Relaxed structures: P21/m In6S7(100) on F-43m ZnSe(110)

1 cell of In6S7(100) on 3 of ZnSe(110), with [010] along [1-10]; the film is strained by +2.7% and −1.6% in the plane and −0.5% along its normal. The learned potential PET-MAD placed the film on the substrate, for up to three pairs of terminations. DFT then relaxed up to 6 Å on each side of the interface, with the rest of the substrate held and the rest of the film rigid, and the same atoms of each slab alone.

The interface (36 In, 42 S, 30 Se and 30 Zn atoms), relaxed in r2SCAN+rVV10:
138
Lattice="3.9914 0 0 0 16.9341 0 0 0 60.48" pbc="T T F"
Se 3.988 4.356 7.256
Se 3.988 10.001 7.256
Se 3.988 15.646 7.256
Zn 1.991 3.236 7.889
Zn 1.991 8.88 7.889
Zn 1.991 14.525 7.889
Zn 0.001 5.633 9.325
Zn 0.001 11.277 9.325
Zn 0.001 16.922 9.325
Se 1.995 1.408 9.426
Se 1.995 7.052 9.426
Se 1.995 12.697 9.426
Zn 1.997 2.833 11.425
Se 0.001 4.252 11.381
Zn 1.997 8.478 11.425
Se 0.001 9.897 11.381
Zn 1.997 14.122 11.425
Se 0.001 15.541 11.381
Zn 0 0 13.394
Se 1.996 1.411 13.394
Zn 0 5.645 13.394
Se 1.996 7.056 13.394
Zn 0 11.289 13.394
Se 1.996 12.701 13.394
Zn 1.996 2.822 15.39
Se 0 4.234 15.39
Zn 1.996 8.467 15.39
Se 0 9.878 15.39
Zn 1.996 14.112 15.39
Se 0 15.523 15.39
Zn 0 0 17.386
Se 1.996 1.411 17.386
Zn 0 5.645 17.386
Se 1.996 7.056 17.386
Zn 0 11.289 17.386
Se 1.996 12.701 17.386
Zn 1.996 2.822 19.382
Se 0 4.234 19.382
Zn 1.996 8.467 19.382
Se 0 9.878 19.382
Zn 1.996 14.112 19.382
Se 0 15.523 19.382
Zn 3.974 0.054 21.31
Zn 0.002 5.678 21.341
Se 1.979 1.428 21.384
Se 1.999 7.109 21.436
Zn 3.989 11.27 21.408
Se 1.991 12.668 21.362
Se 3.973 4.141 23.226
Se 3.948 15.514 23.22
Zn 1.952 14.126 23.315
Zn 2.01 8.566 23.437
Zn 1.974 2.706 23.499
Se 0.016 9.973 23.516
Zn 3.902 5.561 25.17
Zn 3.934 16.889 25.206
Se 1.922 6.961 25.354
Se 1.933 1.244 25.513
Se 1.947 13.038 25.464
Zn 0.051 11.332 25.624
S 3.844 3.771 26.587
S 2.31 10.249 26.945
In 3.895 14.792 26.918
In 2.25 7.893 27.844
In 1.838 3.176 27.852
S 0.311 12.932 28.815
S 2.225 5.55 28.983
In 2.316 11.377 29.202
S 0.272 8.406 29.367
S 2.446 16.009 29.453
S 0.681 2.346 29.886
In 0.23 6.119 30.491
In 0.417 14.747 30.718
In 2.516 1.081 31.079
In 2.413 9.977 31.601
S 2.396 13.587 32.03
S 2.418 7.527 32.429
S 0.419 16.681 32.451
In 0.421 4.407 32.565
S 2.417 2.915 33.077
S 0.42 10.463 33.137
In 2.417 15.335 33.846
In 0.42 8.068 34.104
S 0.419 5.577 34.894
S 0.422 14.029 35.032
In 2.419 11.807 35.112
In 0.419 2.243 35.669
S 2.415 0.018 35.755
S 2.415 8.466 35.889
In 2.416 5.976 36.68
In 0.419 15.647 36.941
S 2.416 3.581 37.645
S 0.419 11.131 37.708
In 2.415 9.637 38.218
S 2.418 14.293 38.334
S 0.421 6.517 38.352
S 0.422 0.471 38.774
In 0.42 4.153 39.215
In 0.419 12.836 39.664
In 2.418 16.291 40.007
In 2.416 8.034 40.458
S 2.415 11.724 40.9
S 2.418 5.674 41.317
S 0.419 14.828 41.339
In 0.421 2.554 41.453
S 2.417 1.062 41.965
S 0.42 8.609 42.024
In 2.417 13.482 42.734
In 0.42 6.215 42.992
S 0.419 3.724 43.782
S 0.422 12.175 43.92
In 2.419 9.954 44
In 0.419 0.39 44.557
S 2.415 15.099 44.643
S 2.415 6.612 44.777
In 2.416 4.122 45.568
In 0.419 13.794 45.829
S 2.416 1.728 46.533
S 0.419 9.278 46.596
In 2.415 7.784 47.106
S 0.421 4.664 47.24
S 2.418 12.439 47.222
S 0.422 15.551 47.662
In 0.421 2.273 48.079
In 0.32 11.014 48.535
In 2.416 14.529 48.908
In 2.418 6.641 49.629
S 2.427 4.085 49.864
S 2.282 9.897 49.85
S 0.697 13.118 50.274
In 0.461 0.955 50.543
S 2.476 16.225 50.877
S 0.422 6.782 51.263
In 0.429 4.25 51.398
In 1.746 11.299 51.839
S 0.452 2.221 52.66
In 0.223 14.632 52.762
S 3.72 11.423 53.269

The strained slab of P21/m In6S7(100) alone (36 In and 42 S atoms), relaxed in r2SCAN+rVV10:
78
Lattice="3.9914 0 0 0 16.9341 0 0 0 40.32" pbc="T T F"
S 3.149 0.79 6.737
S 2.41 10.026 7.308
In 2.653 14.572 7.279
In 1.133 0.948 8.156
In 2.433 7.998 8.579
S 2.437 5.472 8.742
S 0.394 12.964 9.117
In 2.408 11.281 9.426
S 2.169 16.073 9.745
S 0.591 2.351 10.145
S 0.436 8.183 10.124
In 0.443 5.634 10.376
In 0.485 14.632 11.102
In 2.553 1.251 11.456
In 2.433 9.983 11.908
S 2.48 13.629 12.354
S 2.438 7.586 12.749
S 0.439 16.74 12.772
In 0.441 4.466 12.885
S 2.436 2.974 13.398
S 0.44 10.521 13.457
In 2.437 15.394 14.166
In 0.44 8.127 14.424
S 0.439 5.636 15.215
In 2.438 11.866 15.433
S 0.442 14.087 15.353
In 0.439 2.302 15.99
S 2.434 0.077 16.076
S 2.435 8.524 16.21
In 2.435 6.035 17
In 0.439 15.706 17.262
S 2.436 3.64 17.965
S 0.439 11.19 18.028
In 2.435 9.696 18.538
S 0.44 6.576 18.673
S 2.438 14.351 18.655
S 0.441 0.529 19.094
In 0.44 4.211 19.535
In 0.439 12.895 19.984
In 2.438 16.35 20.328
In 2.436 8.093 20.778
S 2.435 11.783 21.221
S 2.438 5.732 21.637
S 0.439 14.887 21.66
In 0.441 2.612 21.773
S 2.436 1.12 22.286
S 0.44 8.668 22.345
In 2.437 13.54 23.054
In 0.44 6.273 23.312
S 0.439 3.783 24.102
S 0.442 12.234 24.241
In 2.438 10.013 24.32
In 0.439 0.449 24.878
S 2.434 15.158 24.963
S 2.435 6.671 25.098
In 2.435 4.181 25.888
In 0.439 13.852 26.15
S 2.436 1.786 26.853
S 0.439 9.336 26.916
In 2.435 7.842 27.426
S 2.438 12.498 27.543
S 0.44 4.723 27.561
S 0.441 15.61 27.982
In 0.441 2.331 28.4
In 0.339 11.073 28.855
In 2.435 14.587 29.229
In 2.438 6.7 29.95
S 2.446 4.144 30.184
S 2.302 9.955 30.171
S 0.717 13.177 30.595
In 0.481 1.014 30.864
S 2.495 16.283 31.198
S 0.442 6.841 31.583
In 0.449 4.308 31.718
In 1.766 11.358 32.16
S 0.472 2.28 32.981
In 0.243 14.691 33.083
S 3.74 11.481 33.589

The interface (36 In, 42 S, 30 Se and 30 Zn atoms), relaxed in r2SCAN+rVV10:
138
Lattice="3.9914 0 0 0 16.9341 0 0 0 60.48" pbc="T T F"
Se 3.988 4.356 7.101
Se 3.988 10.001 7.101
Se 3.988 15.646 7.101
Zn 1.991 3.236 7.734
Zn 1.991 8.88 7.734
Zn 1.991 14.525 7.734
Zn 0.001 5.633 9.17
Zn 0.001 11.277 9.17
Zn 0.001 16.922 9.17
Se 1.995 1.408 9.271
Se 1.995 7.052 9.271
Se 1.995 12.697 9.271
Se 0.001 4.252 11.226
Se 0.001 9.897 11.226
Se 0.001 15.541 11.226
Zn 1.997 2.833 11.269
Zn 1.997 8.478 11.269
Zn 1.997 14.122 11.269
Zn 0 0 13.239
Se 1.996 1.411 13.239
Zn 0 5.645 13.239
Se 1.996 7.056 13.239
Zn 0 11.289 13.239
Se 1.996 12.701 13.239
Zn 1.996 2.822 15.235
Se 0 4.234 15.235
Zn 1.996 8.467 15.235
Se 0 9.878 15.235
Zn 1.996 14.112 15.235
Se 0 15.523 15.235
Zn 0 0 17.23
Se 1.996 1.411 17.23
Zn 0 5.645 17.23
Se 1.996 7.056 17.23
Zn 0 11.289 17.23
Se 1.996 12.701 17.23
Zn 1.996 2.822 19.226
Se 0 4.234 19.226
Zn 1.996 8.467 19.226
Se 0 9.878 19.226
Zn 1.996 14.112 19.226
Se 0 15.523 19.226
Se 1.992 1.362 21.226
Zn 0.006 5.676 21.167
Se 2 7.056 21.184
Zn 3.99 11.321 21.216
Se 1.994 12.754 21.274
Zn 3.984 16.897 21.253
Zn 2.043 2.859 23.148
Se 0.045 4.208 23.095
Se 0.003 9.841 23.134
Zn 2.01 8.416 23.225
Zn 1.949 14.132 23.308
Se 3.954 15.554 23.35
Zn 0.067 5.886 24.868
Se 2.099 1.445 25.249
Se 2.06 7.148 25.212
Zn 3.786 11.082 25.165
Se 1.764 12.638 25.281
Zn 0.098 16.93 25.37
S 0.126 4.566 26.793
S 2.731 9.918 26.996
In 2.122 3.268 27.165
In 0.38 16.084 27.835
In 2.308 12.163 27.89
S 2.36 14.601 28.797
S 0.654 7.055 28.885
In 2.676 8.553 29.132
S 0.385 11.712 29.473
S 2.405 3.767 29.642
S 0.419 0.559 30.002
In 0.499 5.289 30.77
In 0.888 13.706 30.77
In 2.411 1.744 31.142
In 2.453 9.896 31.589
S 2.498 6.358 32.073
S 0.458 3.28 32.525
S 2.456 12.434 32.502
In 0.459 15.554 32.638
S 2.455 0.112 33.151
S 0.458 9.499 33.21
In 2.455 4.627 33.919
In 0.458 11.893 34.177
S 0.457 14.384 34.968
S 0.46 5.933 35.106
In 2.457 8.154 35.185
In 0.457 0.784 35.743
S 2.453 3.009 35.829
S 2.454 11.496 35.963
In 2.454 13.986 36.753
In 0.457 4.314 37.015
S 2.455 16.381 37.718
S 0.458 8.83 37.781
In 2.453 10.325 38.291
S 2.456 5.669 38.408
S 0.459 13.444 38.426
S 0.46 2.557 38.847
In 0.458 15.809 39.288
In 0.457 7.125 39.737
In 2.456 3.67 40.081
In 2.454 11.928 40.531
S 2.453 8.237 40.974
S 0.458 5.134 41.412
S 2.456 14.288 41.39
In 0.459 0.474 41.526
S 2.455 1.966 42.039
S 0.458 11.352 42.098
In 2.455 6.48 42.807
In 0.458 13.747 43.065
S 0.457 16.238 43.855
S 0.46 7.786 43.994
In 2.457 10.008 44.073
In 0.457 2.638 44.631
S 2.453 4.863 44.716
S 2.454 13.35 44.85
In 2.454 15.839 45.641
In 0.457 6.168 45.903
S 2.455 1.3 46.606
S 0.458 10.684 46.669
In 2.453 12.178 47.179
S 2.456 7.522 47.296
S 0.459 15.298 47.314
S 0.46 4.41 47.735
In 0.458 0.801 48.189
In 0.445 8.929 48.603
In 2.417 5.388 49.021
In 2.513 13.353 49.649
S 2.439 10.128 49.88
S 2.468 15.854 49.974
S 0.688 6.959 50.348
In 0.503 2.219 50.644
S 2.501 3.773 50.972
S 0.502 13.193 51.357
In 0.469 15.819 51.495
In 2.043 8.526 51.761
S 0.493 0.869 52.759
S 0.018 9.097 53.21
In 3.044 11.687 53.388

The strained slab of P21/m In6S7(100) alone (36 In and 42 S atoms), relaxed in r2SCAN+rVV10:
78
Lattice="3.9914 0 0 0 16.9341 0 0 0 40.32" pbc="T T F"
In 1.026 16.04 6.742
S 1.999 1.706 6.869
S 2.46 9.916 7.298
In 0.026 2.259 8.303
In 2.452 11.905 8.568
S 2.478 14.513 8.723
S 0.469 7.01 9.102
In 2.463 8.582 9.417
S 2.679 3.822 9.741
S 0.456 11.846 10.103
S 0.438 0.662 10.189
In 0.498 14.335 10.448
In 0.34 5.417 11.066
In 2.438 1.842 11.466
In 2.45 9.987 11.884
S 2.36 6.367 12.354
S 0.453 3.278 12.779
S 2.451 12.432 12.757
In 0.455 15.552 12.892
S 2.45 0.11 13.405
S 0.454 9.497 13.464
In 2.451 4.624 14.173
In 0.454 11.891 14.431
S 0.453 14.382 15.222
S 0.456 5.931 15.36
In 2.452 8.152 15.44
In 0.453 0.782 15.997
S 2.448 3.007 16.083
S 2.449 11.494 16.217
In 2.449 13.983 17.007
In 0.453 4.312 17.269
S 0.453 8.828 18.035
S 2.45 16.378 17.972
In 2.449 10.322 18.545
S 2.451 5.667 18.662
S 0.454 13.442 18.68
S 0.455 2.555 19.102
In 0.453 15.807 19.542
In 0.453 7.123 19.991
In 2.452 3.668 20.335
In 2.45 11.925 20.785
S 2.448 8.235 21.228
S 2.451 14.286 21.644
S 0.453 5.132 21.667
In 0.455 0.471 21.78
S 2.45 1.964 22.293
S 0.454 11.35 22.352
In 2.451 6.478 23.061
In 0.454 13.745 23.319
S 0.453 16.236 24.11
S 0.456 7.784 24.248
In 2.452 10.005 24.328
In 0.453 2.635 24.885
S 2.448 4.861 24.971
S 2.449 13.347 25.105
In 2.449 15.837 25.895
In 0.453 6.166 26.157
S 2.45 1.298 26.86
S 0.453 10.682 26.923
In 2.449 12.176 27.433
S 2.451 7.52 27.55
S 0.454 15.296 27.568
S 0.455 4.408 27.989
In 0.453 0.798 28.443
In 0.44 8.927 28.857
In 2.413 5.386 29.275
In 2.509 13.351 29.903
S 2.435 10.126 30.135
S 2.463 15.852 30.228
S 0.683 6.957 30.602
In 0.498 2.217 30.898
S 2.497 3.771 31.226
S 0.497 13.19 31.611
In 0.464 15.817 31.749
In 2.039 8.524 32.015
S 0.488 0.867 33.013
S 0.013 9.094 33.464
In 3.04 11.685 33.642

The interface (36 In, 42 S, 30 Se and 30 Zn atoms), relaxed in r2SCAN+rVV10:
138
Lattice="3.9914 0 0 0 16.9341 0 0 0 60.48" pbc="T T F"
Se 3.988 4.356 6.77
Se 3.988 10.001 6.77
Se 3.988 15.646 6.77
Zn 1.991 3.236 7.402
Zn 1.991 8.88 7.402
Zn 1.991 14.525 7.402
Zn 0.001 5.633 8.838
Zn 0.001 11.277 8.838
Zn 0.001 16.922 8.838
Se 1.995 1.408 8.94
Se 1.995 7.052 8.94
Se 1.995 12.697 8.94
Zn 1.997 2.833 10.938
Se 0.001 4.252 10.894
Zn 1.997 8.478 10.938
Se 0.001 9.897 10.894
Zn 1.997 14.122 10.938
Se 0.001 15.541 10.894
Zn 0 0 12.908
Se 1.996 1.411 12.908
Zn 0 5.645 12.908
Se 1.996 7.056 12.908
Zn 0 11.289 12.908
Se 1.996 12.701 12.908
Zn 1.996 2.822 14.903
Se 0 4.234 14.903
Zn 1.996 8.467 14.903
Se 0 9.878 14.903
Zn 1.996 14.112 14.903
Se 0 15.523 14.903
Zn 0 0 16.899
Se 1.996 1.411 16.899
Zn 0 5.645 16.899
Se 1.996 7.056 16.899
Zn 0 11.289 16.899
Se 1.996 12.701 16.899
Zn 1.996 2.822 18.895
Se 0 4.234 18.895
Zn 1.996 8.467 18.895
Se 0 9.878 18.895
Zn 1.996 14.112 18.895
Se 0 15.523 18.895
Zn 0.002 11.314 20.841
Zn 0.014 0.02 20.872
Se 2.007 1.438 20.914
Zn 0.013 5.65 20.891
Se 2.006 7.067 20.907
Se 2.002 12.708 20.893
Se 3.943 9.878 22.809
Se 0.074 15.445 22.796
Zn 2.041 2.872 22.918
Se 0.027 4.296 22.935
Zn 1.934 8.475 22.928
Zn 2.066 14.035 22.978
Zn 0.069 11.634 24.403
Zn 3.808 6.013 24.679
Zn 0.203 16.901 24.696
Se 2.209 1.402 24.869
Se 1.816 7.322 25.038
Se 2.065 12.74 25.059
S 0.222 15.43 26.565
S 3.592 4.801 26.799
In 0.375 2.028 27.238
In 2.244 15.658 28.027
In 1.572 5.514 28.095
S 0.867 10.229 28.978
S 2.59 0.874 29.297
S 2.746 7.113 29.652
S 0.909 14.687 29.947
In 2.882 11.406 30.006
S 1.025 4.013 30.107
In 0.574 0.161 30.803
In 0.912 8.509 30.906
In 3.017 5.095 31.339
In 2.703 13.521 31.737
S 2.888 9.676 32.147
S 0.823 6.676 32.722
S 2.821 15.83 32.699
In 0.825 2.016 32.835
S 2.82 3.508 33.348
S 0.824 12.895 33.407
In 2.821 8.023 34.117
In 0.824 15.289 34.374
S 0.823 0.846 35.165
S 0.826 9.329 35.303
In 2.822 11.55 35.383
In 0.823 4.18 35.94
S 2.818 6.405 36.026
S 2.819 14.892 36.16
In 2.819 0.447 36.95
In 0.823 7.71 37.212
S 2.82 2.842 37.915
S 0.823 12.226 37.978
In 2.819 13.721 38.488
S 2.822 9.065 38.605
S 0.824 16.84 38.623
S 0.825 5.953 39.044
In 0.824 2.271 39.485
In 0.823 10.521 39.934
In 2.822 7.066 40.278
In 2.82 15.324 40.728
S 2.818 11.633 41.171
S 2.821 0.75 41.587
S 0.823 8.53 41.609
In 0.825 3.87 41.723
S 2.82 5.362 42.236
S 0.824 14.748 42.295
In 2.821 9.876 43.004
In 0.824 0.209 43.262
S 0.823 2.7 44.053
S 0.826 11.182 44.191
In 2.822 13.404 44.271
In 0.823 6.034 44.828
S 2.818 8.259 44.913
S 2.819 16.745 45.048
In 2.819 2.301 45.838
In 0.823 9.564 46.1
S 2.82 4.696 46.803
S 0.823 14.08 46.866
In 2.819 15.574 47.376
S 0.824 1.76 47.511
S 2.822 10.918 47.493
S 0.825 7.806 47.932
In 0.672 4.028 48.458
In 0.664 12.433 48.88
In 2.826 9.048 49.245
In 2.602 0.4 49.503
S 2.648 13.574 50.049
In 0.935 6.167 50.089
S 2.939 2.79 50.324
S 0.978 10.399 50.508
S 0.635 16.569 51.048
S 2.91 7.286 51.142
In 2.197 12.116 52.082
In 0.29 1.865 52.261
In 2.275 15.67 53.329
S 0.203 12.565 53.437
S 2.259 1.722 53.746

The strained slab of P21/m In6S7(100) alone (36 In and 42 S atoms), relaxed in r2SCAN+rVV10:
78
Lattice="3.9914 0 0 0 16.9341 0 0 0 40.32" pbc="T T F"
S 1.423 15.76 6.534
S 3.49 4.862 6.801
In 1.419 1.778 6.891
In 3.386 15.668 8.024
In 1.495 5.287 8.152
S 0.775 10.259 9.065
S 3.04 0.989 9.183
S 2.677 7.062 9.694
S 0.738 14.783 9.966
In 2.756 11.382 10.132
S 1.002 3.944 10.248
In 1.087 0.251 10.76
In 0.851 8.44 10.915
In 2.989 5.102 11.394
In 2.96 13.523 11.804
S 2.859 9.633 12.181
S 0.843 6.659 12.775
S 2.841 15.813 12.753
In 0.844 1.999 12.889
S 2.84 3.491 13.401
S 0.844 12.878 13.461
In 2.841 8.005 14.17
In 0.844 15.272 14.428
S 0.843 0.829 15.218
S 0.845 9.312 15.356
In 2.842 11.533 15.436
In 0.843 4.163 15.993
S 2.838 6.388 16.079
S 2.839 14.875 16.213
In 2.839 0.43 17.004
In 0.842 7.693 17.265
S 2.84 2.825 17.969
S 0.843 12.209 18.032
In 2.838 13.704 18.542
S 2.841 9.048 18.658
S 0.844 16.823 18.676
S 0.845 5.936 19.098
In 0.843 2.254 19.539
In 0.843 10.504 19.988
In 2.842 7.049 20.331
In 2.839 15.306 20.782
S 2.838 11.616 21.224
S 2.841 0.733 21.641
S 0.843 8.513 21.663
In 0.844 3.853 21.777
S 2.84 5.345 22.289
S 0.844 14.731 22.348
In 2.841 9.859 23.058
In 0.844 0.192 23.316
S 0.843 2.683 24.106
S 0.845 11.165 24.244
In 2.842 13.386 24.324
In 0.843 6.016 24.881
S 2.838 8.242 24.967
S 2.839 16.728 25.101
In 2.839 2.284 25.892
In 0.842 9.547 26.153
S 2.84 4.679 26.857
S 0.843 14.063 26.92
In 2.838 15.557 27.43
S 2.841 10.901 27.546
S 0.844 1.742 27.564
S 0.845 7.789 27.986
In 0.691 4.011 28.511
In 0.684 12.416 28.933
In 2.846 9.031 29.298
In 2.622 0.383 29.556
In 0.955 6.15 30.142
S 2.667 13.557 30.102
S 2.959 2.773 30.377
S 0.998 10.382 30.561
S 0.654 16.552 31.102
S 2.93 7.269 31.195
In 2.217 12.099 32.135
In 0.31 1.848 32.314
In 2.294 15.653 33.383
S 0.222 12.548 33.49
S 2.279 1.705 33.8
